Relaxed structures: amorphous Bi61Al32Ge7 oxide

A learned potential made each cell by melting and quenching, and DFT then relaxed it at 0 K.

A cell of the glass, with its volume free (Al12Bi24Ge3O60), relaxed in r2SCAN+rVV10:
99
Lattice="11.5642 0 0 0 11.5642 0 0 0 11.5642" pbc="T T T"
O 6.926 4.302 0.131
O 5.644 6.768 0.216
O 10.241 0.238 0.304
O 11.212 3.307 0.395
O 7.886 9.746 0.443
Bi 5.683 9.368 0.542
Al 5.473 3.494 0.601
Bi 1.538 8.592 0.565
O 2.933 6.993 0.673
Bi 4.141 0.685 0.933
O 2.069 2.136 0.931
O 4.206 4.528 1.236
Bi 1.828 4.591 1.2
O 9.365 5.005 1.311
Al 10.471 6.451 1.391
O 5.871 2.126 1.72
O 9.446 7.72 1.95
Al 10.038 0.499 2.029
Al 8.595 9.221 1.972
Bi 4.481 6.462 2.093
O 8.749 1.796 2.174
O 5.356 10.885 2.18
O 0.068 5.715 2.499
Al 1.466 1.733 2.553
O 1.668 8.77 2.631
O 9.402 10.567 2.735
O 11.463 1.065 2.835
Ge 7.165 1.978 2.921
O 7.11 8.845 2.879
Bi 10.41 3.985 3.017
O 2.88 0.842 3.131
O 2.665 5.607 3.111
O 1.455 3.42 3.157
O 7.161 3.63 3.649
O 6.92 0.75 4.144
O 4.379 3.535 4.075
Bi 1.682 7.35 4.147
Bi 6.1 10.214 4.132
Al 2.674 4.131 4.341
Bi 8.321 6.899 4.382
O 9.657 5.26 4.532
O 3.744 7.721 4.581
Ge 5.886 4.034 4.846
O 10.124 8.058 4.758
Bi 3.91 1.301 4.908
Bi 9.904 10.151 5.009
O 5.715 5.741 5.269
O 2.346 2.637 5.446
O 7.877 9.796 5.468
O 2.803 5.314 5.671
Al 4.145 6.49 5.783
Bi 0.575 1.062 6.116
O 2.756 0.136 6.278
O 6.277 3.15 6.283
Bi 10.771 6.502 6.519
O 9.77 1.436 6.62
O 8.545 6.726 6.562
Bi 7.348 1.276 6.937
O 0.997 8.385 6.913
O 9.948 9.778 7.173
O 0.334 2.767 7.347
O 3.886 7.119 7.414
O 9.937 4.519 7.532
Ge 10.098 2.727 7.839
Bi 2.366 4.013 7.841
Bi 7.734 4.892 7.914
Al 2.212 7.513 7.856
Al 2.685 0.285 8.018
Bi 8.133 8.914 7.981
O 0.924 11.546 8.074
O 1.359 6.009 8.243
O 8.228 2.661 8.29
O 7.053 10.795 8.334
O 5.684 1.401 8.522
O 10.423 7.314 8.542
Bi 11.483 9.411 8.624
O 3.017 1.854 8.724
O 4.506 4.233 8.716
O 3.892 10.834 8.799
Al 5.599 11.322 9.164
Al 4.577 2.569 9.253
O 6.774 6.439 9.316
O 2.31 8.417 9.375
O 10.409 2.392 9.566
Bi 11.271 5.551 9.731
Bi 4.665 6.509 9.736
O 9.349 9.627 9.697
O 5.13 8.704 9.869
Al 3.57 9.488 9.876
O 1.55 3.921 9.986
O 8.9 4.905 9.962
Bi 0.819 2.007 10.598
Bi 8.558 11.291 10.67
O 5.736 11.238 10.926
O 4.733 2.456 10.981
Bi 9.11 3.168 11.313
Bi 7.707 6.249 11.322
O 11.456 6.803 11.54
O 3.237 10.007 11.542

A cell of the glass, with its volume free (Al13Bi23Ge3O60), relaxed in r2SCAN+rVV10:
99
Lattice="11.5664 0 0 0 11.5664 0 0 0 11.5664" pbc="T T T"
Bi 6.532 8.841 0.14
O 3.851 1.643 0.352
O 5.776 6.754 0.373
O 6.36 3.69 0.481
O 0.725 6.537 0.636
O 9.591 1.082 0.665
O 1.139 1.392 0.665
Al 2.448 2.641 0.797
Al 4.104 7.254 0.907
Ge 0.545 8.305 0.945
O 8.474 6.072 0.951
Al 10.375 6.089 0.956
O 4.486 8.996 0.963
Bi 5.791 1.73 1.245
O 10.381 7.957 1.246
O 10.714 4.709 1.928
Bi 6.675 5.366 1.979
Al 9.603 0.798 2.398
O 2.674 3.175 2.44
O 3.723 6.404 2.374
O 1.362 8.837 2.389
O 10.565 10.919 2.824
O 7.996 0.28 2.999
Bi 2.005 5.28 3.015
Bi 9.196 9.122 3.033
O 3.537 11.493 3.008
O 8.101 4.004 3.069
Bi 1.224 11.522 3.069
Al 9.856 3.888 3.176
O 7.585 7.348 3.232
O 5.433 2.955 3.261
O 10.173 2.155 3.375
Bi 4.841 9.975 3.519
Al 0.881 8.471 4.043
O 10.705 8.068 4.162
Bi 3.473 2.503 4.393
O 1.258 1.415 4.629
O 1.575 6.992 4.646
Bi 6.812 3.386 4.777
O 2.821 4.513 4.814
O 10.319 4.577 4.765
O 6.195 5.391 4.785
Ge 7.13 6.874 4.834
O 1.065 10.081 4.817
O 3.549 9.259 5.012
Bi 7.965 0.24 5.102
O 8.632 9.803 5.149
O 5.837 11.213 5.104
O 6.092 8.035 5.636
Bi 11.262 2.211 5.755
Bi 10.646 6.318 5.808
Bi 3.519 7.148 5.815
O 10.176 0.38 6.049
O 8.518 6.762 5.96
O 4.994 3.041 6.136
Al 2.282 10.193 6.198
Bi 10.56 9.919 6.526
O 3.383 11.508 6.601
Al 5.065 11.18 6.681
O 2.1 8.518 6.86
Bi 7.181 8.265 7.544
O 0.945 10.726 7.53
O 0.899 2.064 7.568
O 5.479 9.767 7.632
O 5.809 0.849 7.802
Bi 7.955 4.532 7.875
O 10.008 5.394 7.927
O 6.499 6.252 7.878
Bi 4.284 2.413 8
O 3.643 6.873 8.107
O 9.177 10.108 8.191
Ge 0.974 0.624 8.537
O 10.965 7.943 8.81
O 5.679 3.666 8.979
Bi 2.036 8.095 8.998
Bi 7.482 0.564 9.243
O 8.232 2.714 9.212
Al 10.96 6.19 9.182
Al 5.018 9.712 9.31
O 1.082 5.867 9.415
Bi 5.039 6.037 9.536
O 2.356 0.826 9.608
O 11.156 0.46 9.674
O 5.697 8.148 9.745
O 3.35 9.861 9.65
O 7.565 5.043 9.987
Bi 10.002 9.382 10.021
O 8.312 7.941 10.211
Al 6.868 3.345 10.33
O 6.114 10.6 10.359
O 6.47 1.629 10.706
O 10.172 5.897 10.713
Al 8.448 6.293 10.793
Al 1.77 5.647 11.017
Bi 11 2.088 11.097
O 3.131 6.783 11.066
O 0.851 9.417 11.215
Bi 2.682 11.162 11.317
O 2.012 4.02 11.438

A cell of the glass, with its volume free (Al13Bi25Ge2O61), relaxed in r2SCAN+rVV10:
101
Lattice="11.6979 0 0 0 11.6979 0 0 0 11.6979" pbc="T T T"
O 11.664 4.135 0.179
O 10.452 6.91 0.195
O 8.937 9.067 0.197
O 5.509 10.83 0.242
O 8.901 4.85 0.44
Bi 8.692 11.168 0.706
O 1.212 2.073 0.791
Bi 2.563 9.287 0.821
Bi 8.246 6.886 0.945
Bi 4.587 5.272 1.142
O 0.606 10.053 1.188
O 2.403 4.502 1.442
Ge 5.09 11.077 1.938
O 3.317 11.299 2.005
O 10.304 0.177 2.057
O 6.571 5.816 2.111
O 5.457 1.102 2.21
Bi 11.354 2.28 2.185
Bi 6.962 2.708 2.515
Al 0.004 10.926 2.598
O 2.618 8.34 2.667
Bi 2.916 1.568 2.862
O 4.924 3.786 2.893
Al 1.618 5.139 2.912
O 5.683 9.828 2.971
O 0.261 6.272 3.12
O 0.858 0.727 3.166
O 0.964 3.57 3.545
O 7.854 1.207 3.681
O 3.064 5.737 3.72
Al 7.018 5.645 3.793
O 11.303 9.788 3.856
Bi 4.388 8.07 3.982
O 8.338 6.711 4.097
O 7.513 3.989 4.246
Al 4.329 4.74 4.325
Bi 0.81 8.135 4.419
Bi 10.456 5.443 4.648
O 3.514 0.979 4.779
O 5.641 5.809 4.846
Bi 8.668 8.73 4.771
Bi 9.335 0.985 5.136
O 10.559 7.47 5.203
O 3.721 9.702 5.177
Bi 5.685 10.922 5.347
O 6.526 8.792 5.547
O 3.987 3.757 5.692
O 0.687 5.366 5.726
Bi 1.345 3.302 5.886
O 5.901 1.782 6.007
Al 4.17 2.044 5.971
O 11.068 2.624 6.142
O 8.143 11.185 6.094
O 3.887 7.342 6.269
Bi 6.844 3.599 6.375
O 8.571 2.461 6.519
O 0.705 8.644 6.822
O 9.624 5.218 6.922
O 9.118 8.79 6.936
Bi 5.793 6.949 7.068
Bi 3.208 9.14 7.322
O 4.766 10.963 7.289
O 3.518 1.828 7.588
Al 10.851 9.006 7.551
Al 8.589 10.39 7.593
Bi 0.68 6.314 7.84
Bi 10.062 3.192 7.982
O 1.504 4.206 7.971
O 10.357 10.651 8.063
Al 4.47 0.58 8.369
O 5.149 8.48 8.457
Bi 8.911 6.361 8.566
O 2.459 7.177 8.69
O 9.094 1.24 8.826
O 5.229 5.554 8.754
Bi 3.393 3.916 8.921
O 7.779 4.506 9.014
O 10.739 7.953 8.958
O 7.582 10.656 8.963
O 5.938 1.344 9.054
O 0.23 1.164 9.198
Al 10.455 0.241 9.307
Al 7.547 0.66 9.403
O 10.487 5.275 9.597
O 3.711 0.119 9.891
Al 6.411 5.077 9.998
Al 2.656 6.9 10.411
Bi 5.841 8.627 10.441
O 2.555 2.634 10.546
O 2.448 5.15 10.588
Bi 1.638 0.702 10.696
O 7.013 6.676 10.747
O 10.198 11.34 10.92
O 7.439 1.003 11.14
Bi 11.054 8.844 11.08
Bi 5.266 1.293 11.211
O 5.547 4.124 11.245
O 4.162 7.515 11.17
O 1.458 7.803 11.335
Ge 10.442 5.217 11.364
Al 1.705 3.812 11.671

A cell of the glass, with its volume free (Al12Bi24Ge3O60), relaxed in r2SCAN+rVV10:
99
Lattice="11.5899 0 0 0 11.5899 0 0 0 11.5899" pbc="T T T"
Al 5.643 11.477 0.086
Bi 2.026 11.549 0.213
O 4.084 10.758 0.412
O 11.158 1.02 0.617
Bi 6.47 2.796 0.688
O 11.298 6.048 0.667
O 8.554 2.184 0.833
O 3.072 1.749 0.866
O 4.362 4.199 0.919
Al 10.215 11.161 0.936
O 11.394 9.814 0.952
Al 9.548 3.582 1.131
O 8.345 4.887 1.368
O 6.093 0.843 1.511
O 4.692 8.479 1.842
Bi 3.752 5.983 1.914
Bi 6.944 8.399 1.871
Bi 1.216 2.906 2.161
Al 0.501 6.268 2.205
O 1.275 7.817 2.242
O 1.947 10.718 2.239
O 1.772 5.014 2.264
O 10.687 3.521 2.444
O 9.239 10.89 2.377
Al 0.732 9.438 2.47
O 6.55 3.336 2.802
O 6.354 6.347 2.789
Ge 7.335 4.901 2.865
Bi 4.123 10.278 2.932
O 6.495 10.111 3.092
Bi 7.462 0.427 3.303
O 8.678 8.324 3.48
O 11.217 6.069 3.707
Al 9.573 9.832 3.783
O 11.308 9.67 3.897
O 8.393 5.073 4.242
O 1.058 3.237 4.361
O 3.225 8.991 4.395
Bi 10.617 4.182 4.55
O 8.736 10.78 5.029
Bi 7.929 7.153 5.089
O 5.973 0.22 5.194
Bi 0.894 0.522 5.266
O 3.473 4.374 5.272
Bi 0.638 7.293 5.407
Bi 4.785 2.045 5.511
O 5.305 6.74 5.52
O 10.88 1.731 5.755
Al 1.9 3.814 5.869
O 6.012 3.865 5.856
O 0.641 5.177 6.024
O 9.913 7.144 5.973
Ge 4.786 5.171 6.101
O 2.331 1.953 6.166
Bi 4.198 8.499 6.221
O 8.058 1.938 6.458
O 6.855 8.884 6.465
O 2.749 6.935 6.661
Bi 7.37 10.973 6.677
Al 9.716 1.631 7.035
O 0.949 11.068 7.074
Bi 7.787 3.818 7.385
O 4.717 1.746 7.639
O 0.219 7.497 7.64
O 2.081 3.969 7.735
Bi 9.973 8.681 7.73
O 9.839 0.123 7.912
O 4.826 5.24 7.864
Bi 10.925 5.467 7.953
O 9.818 3.032 8.138
Bi 2.464 1.985 8.414
Al 11.472 11.273 8.45
Bi 6.568 7.388 8.511
Bi 2.962 6.021 8.633
O 4.541 7.938 8.758
O 9.367 6.951 8.9
O 7.772 9.317 9.041
O 6.882 3.169 9.117
Al 5.43 2.221 9.218
O 11.189 9.745 9.327
O 0.377 1.081 9.411
O 0.546 5.673 9.654
O 3.953 2.981 9.91
O 5.795 0.93 10.323
Bi 10.027 1.718 10.324
O 6.74 6.958 10.637
O 2.172 9.297 10.733
Ge 8.175 9.731 10.69
Bi 0.297 8.369 10.901
Bi 8.753 6.377 10.98
Al 0.285 4.816 11.141
Bi 4.162 8.53 11.089
O 9.209 11.09 11.057
O 10.406 3.798 11.173
Al 3.283 3.236 11.522
O 1.594 3.728 11.461
O 9.061 8.422 11.533
O 3.201 6.666 11.565
O 6.678 10.026 11.579

A cell of the glass, with its volume free (Al13Bi25Ge3O63), relaxed in r2SCAN+rVV10:
104
Lattice="11.7205 0 0 0 11.7205 0 0 0 11.7205" pbc="T T T"
O 1.576 5.185 0.072
Al 0.98 2.226 0.203
O 10.463 5.1 0.464
Bi 3.072 6.987 0.51
Bi 10.625 7.233 0.803
O 10.367 9.806 0.835
Bi 1.331 10.263 0.906
Bi 9.888 1.024 1.017
O 6.65 2.752 1.073
O 8.47 7.307 1.061
Bi 8.352 4.201 1.155
Al 0.295 4.653 1.215
O 3.402 10.976 1.449
O 0.311 2.959 1.596
O 5.982 5.698 1.613
Bi 6.709 9.864 1.915
O 7.374 0.159 2.01
Al 7.134 1.817 2.471
O 0.401 5.764 2.553
Al 10.197 9.989 2.592
O 8.786 2.593 2.654
O 2.206 9.048 2.679
O 8.554 9.69 3.137
O 11.06 11.426 3.074
Ge 6.134 6.124 3.294
O 10.942 8.522 3.252
Al 3.304 10.411 3.269
O 6.435 7.873 3.44
O 5.137 10.228 3.514
O 2.255 0.028 3.81
O 6.522 1.954 4.105
O 7.487 5.352 4.132
Al 0.273 5.295 4.21
O 3.752 3.188 4.348
O 4.676 5.963 4.312
Al 0.604 11.6 4.316
Bi 9.299 7.706 4.405
Bi 1.299 8.254 4.468
O 11.409 3.675 4.586
Bi 4.642 1.407 4.85
Bi 9.828 2.248 4.775
Al 3.554 4.795 4.999
O 1.873 5.246 4.95
O 3.201 9.481 4.975
O 11.019 6.49 5.093
Bi 5.182 8.629 5.125
O 0.43 10.066 5.239
Bi 7.808 11.111 5.242
O 0.024 1.066 5.51
O 9.19 9.455 5.812
Bi 1.362 2.818 5.89
Bi 7.065 4.217 6.024
O 9.091 3.712 6.148
O 6.271 10.117 6.287
O 8.62 0.794 6.658
O 5.416 2.157 6.731
O 3.839 4.55 6.775
Bi 10.934 10.331 7.024
O 0.414 3.757 7.534
Bi 10.866 5.44 7.492
Bi 3.431 10.487 7.452
Ge 4.157 3 7.65
O 7.456 5.743 7.551
O 11.101 8.317 7.612
O 2.772 1.92 7.672
O 3.207 8.331 7.691
O 1.381 10.657 7.926
Al 8.464 1.615 8.218
Bi 7.936 8.045 8.192
Bi 4.42 6.721 8.326
O 7.618 3.216 8.597
O 10.061 1.693 8.957
O 0.638 6.104 8.963
Al 8.071 4.989 9.12
O 5.907 8.216 9.109
O 7.275 0.73 9.206
O 4.678 3.6 9.209
O 9.798 4.561 9.215
Bi 0.81 8.3 9.282
Bi 0.735 0.537 9.44
O 4.311 10.598 9.402
O 8.554 9.702 9.534
O 11.288 10.469 9.71
Bi 1.876 4.498 9.776
O 8.274 6.731 9.754
Al 10.284 3.075 10.015
O 3.329 6.384 10.105
Al 7.634 11.107 10.196
Bi 6.332 2.673 10.343
Al 5.189 9.382 10.286
O 0.258 3.101 10.505
O 10.581 8.159 10.5
O 7.156 4.707 10.709
Ge 9.987 9.873 10.746
O 2.137 11.081 10.714
O 6.373 10.38 11.122
O 9.061 11.429 11.163
Bi 3.89 0.366 11.371
O 2.627 2.072 11.429
O 9.229 2.71 11.44
Bi 6.805 6.841 11.546
O 4.598 8.412 11.603
O 0.075 0.723 11.689
O 1.481 8.278 11.706

A cell of the glass, with its volume free (Al13Bi23Ge3O60), relaxed in r2SCAN+rVV10:
99
Lattice="11.4733 0 0 0 11.4733 0 0 0 11.4733" pbc="T T T"
O 4.42 6.135 0.131
Bi 3.298 2.168 0.233
Bi 7.405 7.283 0.271
O 2.326 8.785 0.273
O 8.668 10.567 0.306
O 1.171 3.139 0.54
O 3.325 11.274 0.67
O 7.06 5.31 0.769
O 1.393 6.026 0.823
O 8.062 2.614 0.913
O 5.219 3.233 0.897
O 10.286 4.781 1.008
Al 5.385 5.023 1.123
Al 1.754 10.265 1.188
O 6.393 0.51 1.585
Al 6.55 2.306 1.736
Bi 10.486 2.629 1.697
Bi 3.019 7.182 1.665
Al 8 11.149 1.816
Bi 10.885 6.708 2.038
O 0.159 9.908 2.016
O 3.034 1.852 2.311
Bi 4.679 10.53 2.368
O 9.126 0.795 2.576
O 4.963 5.626 2.692
O 2.635 9.913 2.741
O 8.391 6.912 2.871
O 7.75 9.778 2.874
O 1.286 7.38 3.183
O 2.438 4.528 3.327
Ge 2.111 2.815 3.439
O 6.311 2.667 3.453
O 0.411 2.369 3.612
O 10.815 5.37 3.674
Al 8.414 8.457 3.751
Bi 8.544 5.098 4.041
Bi 0.906 9.368 4.031
O 4.592 0.286 4.089
O 10.149 8.475 4.188
Bi 4.754 4.604 4.467
Bi 9.38 0.15 4.585
Al 5.957 1.378 4.584
O 7.302 0.336 4.934
Bi 1.123 5.665 4.96
O 2.708 2.476 5.082
O 6.614 5.626 5.095
O 9.572 2.176 5.263
O 1.899 11.379 5.278
Al 3.44 0.898 5.423
O 3.686 6.292 5.356
O 8.024 8.465 5.508
O 9.182 6.128 5.839
O 3.016 9.005 5.808
Al 9.882 7.81 5.86
Bi 0.159 2.176 5.992
O 5.053 1.715 6.058
O 0.215 7.482 6.117
O 0.401 4.165 6.379
Ge 3.698 7.571 6.538
Bi 6.732 10.08 6.571
Al 2.324 10.388 6.662
O 8.792 11.108 6.913
Bi 7.263 6.36 6.989
O 3.471 0.157 7.194
O 5.193 8.044 7.343
Bi 8.205 1.951 7.374
O 9.909 8.528 7.51
O 7.362 4.263 7.636
O 2.58 6.966 7.808
O 6.315 0.339 7.937
Al 4.75 1.193 7.914
O 1.259 9.838 7.914
O 10.266 1.935 8.025
Bi 3.082 4.317 8.05
Bi 0.542 7.862 8.184
Al 9.237 9.979 8.181
O 4.845 5.451 8.318
O 4.497 2.832 8.51
O 7.576 9.568 8.649
O 10.233 10.709 9.437
Bi 0.007 0.983 9.539
Bi 6.404 4.239 9.522
O 7.637 1.836 9.572
Bi 4.615 7.247 9.614
O 4.54 0.568 9.741
O 6.662 6.618 9.784
O 11.44 5.171 10.028
Bi 6.673 11.134 10.032
O 8.722 4.218 10.111
Bi 3.327 10.286 10.143
O 2.685 4.345 10.168
O 5.213 9.378 10.554
Al 8.664 2.594 10.747
Al 9.858 5.303 10.816
O 10.248 1.856 11.022
Ge 1.227 4.69 11.128
O 9.37 6.979 11.06
O 0.768 11.085 11.319
Bi 10.545 9.665 11.462
